Relaxed structures from a DFT study of cyclo[CH(SiCl2)CHCHCHCH] adsorbed on Si-terminated TiSi(210) (axes b < c < a)

They can include metastable forms and reference structures, such as a clean host or a free molecule. Learned potentials proposed many of the starting structures, and made any amorphous part.

A slab (C5Cl2H5Si33Ti32), relaxed in rev-vdW-DF2 with the first 36 atoms held:
77
Lattice="10.9641 0 0 -4.5495 8.8918 0 0 0 25" pbc="T T F"
Si -0.157 1.901 6
Si 4.657 3.206 6
Si -2.432 6.347 6
Si 2.382 7.652 6
Ti 2.087 3.151 6.142
Ti 6.984 4.295 6.142
Ti -0.188 7.597 6.142
Ti 4.709 8.741 6.142
Ti 1.447 0.019 6.636
Ti 6.344 1.162 6.636
Ti -0.828 4.465 6.636
Ti 4.069 5.608 6.636
Si 3.774 1.107 6.778
Si 8.588 2.413 6.778
Si 1.499 5.553 6.778
Si 6.313 6.859 6.778
Si 8.401 0.67 8.426
Si 2.251 1.975 8.426
Si 6.126 5.116 8.426
Si -0.024 6.421 8.426
Ti -0.319 1.92 8.568
Ti 4.578 3.064 8.568
Ti -2.594 6.366 8.568
Ti 2.303 7.51 8.568
Ti 7.73 3.234 9.062
Ti 1.663 4.377 9.062
Ti 5.455 7.68 9.062
Ti -0.612 8.823 9.062
Si 6.182 1.181 9.204
Si -0.907 4.322 9.204
Si 3.907 5.627 9.204
Si -3.182 8.768 9.204
Si -0.155 0.744 10.852
Si 3.72 3.885 10.852
Si -2.43 5.19 10.852
Si 1.445 8.331 10.852
Ti 8.237 0.678 11.043
Ti 2.169 1.84 11.037
Ti 5.963 5.144 11.026
Ti -0.109 6.272 11.026
Ti 5.325 1.997 11.492
Ti -0.725 3.143 11.484
Ti 3.061 6.464 11.518
Ti -3.013 7.592 11.494
Si 7.645 3.111 11.646
Si -0.755 8.797 11.614
Si 1.516 4.384 11.673
Si 5.37 7.571 11.692
Ti -2.503 5.08 13.322
Ti 1.325 8.393 13.348
Ti -0.194 0.66 13.355
Ti 3.588 3.934 13.352
Si 6.14 3.915 13.39
Si 1.334 2.735 13.522
Si -0.943 7.174 13.498
Si 3.922 8.396 13.551
Ti 2.943 0.831 13.747
Ti 7.852 1.956 13.932
Ti 0.658 5.269 13.956
Ti 5.642 6.328 13.974
Si 5.192 1.868 14.148
Si -0.908 3.173 14.093
Si -3.165 7.683 14.137
Si 2.971 6.316 14.172
Si 8.037 4.759 15.712
Cl 7.634 2.614 16.426
H 1.574 5.358 16.502
Cl 6.059 5.602 16.46
C 0.502 5.529 16.627
H 0.378 7.783 16.66
C -0.126 6.827 16.801
C -0.432 4.546 16.899
H -0.249 3.476 16.97
C -1.725 5.197 17.213
C -1.427 6.648 17.179
H -2.16 7.427 17.38
H -2.26 4.802 18.09

A slab (C5Cl2H5Si33Ti32), relaxed in rev-vdW-DF2 with the first 36 atoms held:
77
Lattice="10.9641 0 0 -4.5495 8.8918 0 0 0 25" pbc="T T F"
Si -0.157 1.901 6
Si 4.657 3.206 6
Si -2.432 6.347 6
Si 2.382 7.652 6
Ti 2.087 3.151 6.142
Ti 6.984 4.295 6.142
Ti -0.188 7.597 6.142
Ti 4.709 8.741 6.142
Ti 1.447 0.019 6.636
Ti 6.344 1.162 6.636
Ti -0.828 4.465 6.636
Ti 4.069 5.608 6.636
Si 3.774 1.107 6.778
Si 8.588 2.413 6.778
Si 1.499 5.553 6.778
Si 6.313 6.859 6.778
Si 8.401 0.67 8.426
Si 2.251 1.975 8.426
Si 6.126 5.116 8.426
Si -0.024 6.421 8.426
Ti -0.319 1.92 8.568
Ti 4.578 3.064 8.568
Ti -2.594 6.366 8.568
Ti 2.303 7.51 8.568
Ti 7.73 3.234 9.062
Ti 1.663 4.377 9.062
Ti 5.455 7.68 9.062
Ti -0.612 8.823 9.062
Si 6.182 1.181 9.204
Si -0.907 4.322 9.204
Si 3.907 5.627 9.204
Si -3.182 8.768 9.204
Si -0.155 0.744 10.852
Si 3.72 3.885 10.852
Si -2.43 5.19 10.852
Si 1.445 8.331 10.852
Ti 8.238 0.699 11.025
Ti 2.165 1.827 11.026
Ti 5.962 5.125 11.043
Ti -0.106 6.287 11.037
Ti 5.335 2.018 11.518
Ti -0.739 3.146 11.493
Ti 3.05 6.443 11.492
Ti -3.001 7.589 11.485
Si 1.52 4.352 11.614
Si 5.37 7.558 11.646
Si 7.644 3.126 11.692
Si -0.76 8.831 11.672
Ti -0.23 0.636 13.322
Ti 3.599 3.949 13.348
Ti -2.47 5.108 13.355
Ti 1.312 8.381 13.352
Si 3.864 8.362 13.389
Si 1.33 2.73 13.498
Si -0.943 7.184 13.523
Si 6.195 3.952 13.551
Ti 0.667 5.279 13.746
Ti 5.576 6.404 13.933
Ti 2.93 0.827 13.953
Ti 7.915 1.884 13.973
Si -0.893 3.239 14.136
Si 2.916 6.315 14.148
Si -3.184 7.622 14.095
Si 5.244 1.872 14.171
Si 10.301 0.326 15.713
Cl 5.358 7.072 16.429
H 3.824 0.974 16.511
Cl 8.319 1.161 16.456
C 2.75 1.134 16.637
H 2.602 3.387 16.658
C 2.109 2.427 16.804
C 1.826 0.143 16.912
H -2.529 7.967 16.986
C 0.526 0.781 17.219
C 0.808 2.235 17.179
H 0.066 3.007 17.375
H -0.01 0.385 18.094

A slab (C5Cl2H5Si33Ti32), relaxed in rev-vdW-DF2 with the first 36 atoms held:
77
Lattice="10.9641 0 0 -4.5495 8.8918 0 0 0 25" pbc="T T F"
Si -0.157 1.901 6
Si 4.657 3.206 6
Si -2.432 6.347 6
Si 2.382 7.652 6
Ti 2.087 3.151 6.142
Ti 6.984 4.295 6.142
Ti -0.188 7.597 6.142
Ti 4.709 8.741 6.142
Ti 1.447 0.019 6.636
Ti 6.344 1.162 6.636
Ti -0.828 4.465 6.636
Ti 4.069 5.608 6.636
Si 3.774 1.107 6.778
Si 8.588 2.413 6.778
Si 1.499 5.553 6.778
Si 6.313 6.859 6.778
Si 8.401 0.67 8.426
Si 2.251 1.975 8.426
Si 6.126 5.116 8.426
Si -0.024 6.421 8.426
Ti -0.319 1.92 8.568
Ti 4.578 3.064 8.568
Ti -2.594 6.366 8.568
Ti 2.303 7.51 8.568
Ti 7.73 3.234 9.062
Ti 1.663 4.377 9.062
Ti 5.455 7.68 9.062
Ti -0.612 8.823 9.062
Si 6.182 1.181 9.204
Si -0.907 4.322 9.204
Si 3.907 5.627 9.204
Si -3.182 8.768 9.204
Si -0.155 0.744 10.852
Si 3.72 3.885 10.852
Si -2.43 5.19 10.852
Si 1.445 8.331 10.852
Ti 8.237 0.678 11.043
Ti 2.169 1.841 11.037
Ti 5.963 5.144 11.025
Ti -0.11 6.273 11.026
Ti 5.325 1.997 11.492
Ti -0.726 3.143 11.485
Ti 3.06 6.463 11.518
Ti -3.014 7.592 11.494
Si 7.645 3.112 11.646
Si -0.755 8.797 11.614
Si 1.515 4.384 11.672
Si 5.369 7.571 11.692
Ti -2.505 5.081 13.322
Ti 1.324 8.393 13.348
Ti -0.195 0.661 13.355
Ti 3.587 3.934 13.352
Si 6.139 3.915 13.389
Si 1.332 2.737 13.523
Si -0.945 7.175 13.498
Si 3.92 8.397 13.551
Ti 2.942 0.832 13.746
Ti 7.851 1.956 13.932
Ti 0.655 5.271 13.953
Ti 5.64 6.328 13.973
Si 5.191 1.868 14.147
Si -0.909 3.174 14.095
Si -3.167 7.684 14.136
Si 2.969 6.317 14.171
Si 8.028 4.764 15.713
Cl 7.631 2.617 16.426
H 1.55 5.412 16.509
Cl 6.046 5.601 16.456
C 0.477 5.569 16.636
H 0.325 7.822 16.667
C -0.167 6.86 16.809
C -0.446 4.575 16.908
H -0.25 3.507 16.978
C -1.746 5.211 17.219
C -1.466 6.665 17.185
H -2.209 7.435 17.385
H -2.282 4.81 18.093

A slab (C5Cl2H5Si33Ti32), relaxed in rev-vdW-DF2 with the first 36 atoms held:
77
Lattice="10.9641 0 0 -4.5495 8.8918 0 0 0 25" pbc="T T F"
Si -0.157 1.901 6
Si 4.657 3.206 6
Si -2.432 6.347 6
Si 2.382 7.652 6
Ti 2.087 3.151 6.142
Ti 6.984 4.295 6.142
Ti -0.188 7.597 6.142
Ti 4.709 8.741 6.142
Ti 1.447 0.019 6.636
Ti 6.344 1.162 6.636
Ti -0.828 4.465 6.636
Ti 4.069 5.608 6.636
Si 3.774 1.107 6.778
Si 8.588 2.413 6.778
Si 1.499 5.553 6.778
Si 6.313 6.859 6.778
Si 8.401 0.67 8.426
Si 2.251 1.975 8.426
Si 6.126 5.116 8.426
Si -0.024 6.421 8.426
Ti -0.319 1.92 8.568
Ti 4.578 3.064 8.568
Ti -2.594 6.366 8.568
Ti 2.303 7.51 8.568
Ti 7.73 3.234 9.062
Ti 1.663 4.377 9.062
Ti 5.455 7.68 9.062
Ti -0.612 8.823 9.062
Si 6.182 1.181 9.204
Si -0.907 4.322 9.204
Si 3.907 5.627 9.204
Si -3.182 8.768 9.204
Si -0.155 0.744 10.852
Si 3.72 3.885 10.852
Si -2.43 5.19 10.852
Si 1.445 8.331 10.852
Ti 8.23 0.687 11.026
Ti 2.162 1.838 11.044
Ti 5.968 5.127 11.036
Ti -0.096 6.273 11.026
Ti 5.333 2.016 11.486
Ti -0.724 3.145 11.517
Ti 3.053 6.449 11.496
Ti -3.021 7.594 11.49
Si 5.351 7.58 11.615
Si -0.762 8.826 11.645
Si 7.649 3.112 11.673
Si 1.523 4.371 11.691
Ti -0.179 0.613 13.348
Ti 1.311 8.339 13.323
Ti 3.627 3.908 13.356
Ti -2.472 5.06 13.35
Si -0.989 7.134 13.39
Si 6.206 3.925 13.524
Si 3.922 8.372 13.497
Si 1.346 2.713 13.554
Ti 5.6 6.344 13.744
Ti 2.975 0.775 13.935
Ti 7.865 1.892 13.949
Ti 0.675 5.314 13.974
Si 5.247 1.858 14.097
Si 3.032 6.279 14.14
Si -3.209 7.568 14.146
Si -0.901 3.164 14.17
Si 0.801 8.171 15.714
Cl 3.379 0.216 16.43
H 8.515 2.53 16.51
Cl 0.319 6.076 16.456
C 8.011 1.569 16.638
H 9.743 0.121 16.672
C 8.676 0.289 16.812
C 6.664 1.407 16.907
H 5.915 2.194 16.976
C 3.204 8.245 17.187
C 1.863 8.874 17.219
H 3.39 7.192 17.387
H 1.225 8.678 18.093

A slab (C5Cl2H5Si33Ti32), relaxed in rev-vdW-DF2 with the first 36 atoms held:
77
Lattice="10.9641 0 0 -4.5495 8.8918 0 0 0 25" pbc="T T F"
Si -0.157 1.901 6
Si 4.657 3.206 6
Si -2.432 6.347 6
Si 2.382 7.652 6
Ti 2.087 3.151 6.142
Ti 6.984 4.295 6.142
Ti -0.188 7.597 6.142
Ti 4.709 8.741 6.142
Ti 1.447 0.019 6.636
Ti 6.344 1.162 6.636
Ti -0.828 4.465 6.636
Ti 4.069 5.608 6.636
Si 3.774 1.107 6.778
Si 8.588 2.413 6.778
Si 1.499 5.553 6.778
Si 6.313 6.859 6.778
Si 8.401 0.67 8.426
Si 2.251 1.975 8.426
Si 6.126 5.116 8.426
Si -0.024 6.421 8.426
Ti -0.319 1.92 8.568
Ti 4.578 3.064 8.568
Ti -2.594 6.366 8.568
Ti 2.303 7.51 8.568
Ti 7.73 3.234 9.062
Ti 1.663 4.377 9.062
Ti 5.455 7.68 9.062
Ti -0.612 8.823 9.062
Si 6.182 1.181 9.204
Si -0.907 4.322 9.204
Si 3.907 5.627 9.204
Si -3.182 8.768 9.204
Si -0.155 0.744 10.852
Si 3.72 3.885 10.852
Si -2.43 5.19 10.852
Si 1.445 8.331 10.852
Ti 8.241 0.676 11.047
Ti 2.17 1.841 11.039
Ti 5.961 5.144 11.023
Ti -0.115 6.271 11.023
Ti 5.32 1.994 11.495
Ti -0.723 3.162 11.515
Ti 3.069 6.473 11.511
Ti -3.008 7.594 11.493
Si 7.642 3.103 11.64
Si -0.751 8.794 11.616
Si 1.518 4.401 11.689
Si 5.376 7.57 11.688
Ti -2.534 5.069 13.281
Ti 1.333 8.399 13.349
Ti -0.189 0.647 13.357
Ti 3.588 3.918 13.36
Si 6.126 3.912 13.388
Si 1.349 2.702 13.451
Si -0.938 7.158 13.489
Si 3.928 8.4 13.555
Ti 2.947 0.815 13.75
Ti 7.854 1.964 13.929
Ti 5.652 6.328 13.957
Ti 0.658 5.238 14.109
Si 2.997 6.309 14.147
Si -3.156 7.668 14.137
Si 5.193 1.861 14.155
Si -0.888 3.169 14.181
Si 8.064 4.599 15.647
C -0.207 3.919 16.201
C 1.04 4.688 16.275
Cl 7.648 2.481 16.426
H 2.013 4.248 16.479
C 0.68 6.056 16.534
H -0.174 2.885 16.56
Cl 6.271 5.522 16.568
C -0.687 6.18 16.645
H 1.388 6.878 16.63
C -1.332 4.829 16.735
H -1.219 7.119 16.797
H -1.563 4.58 17.792
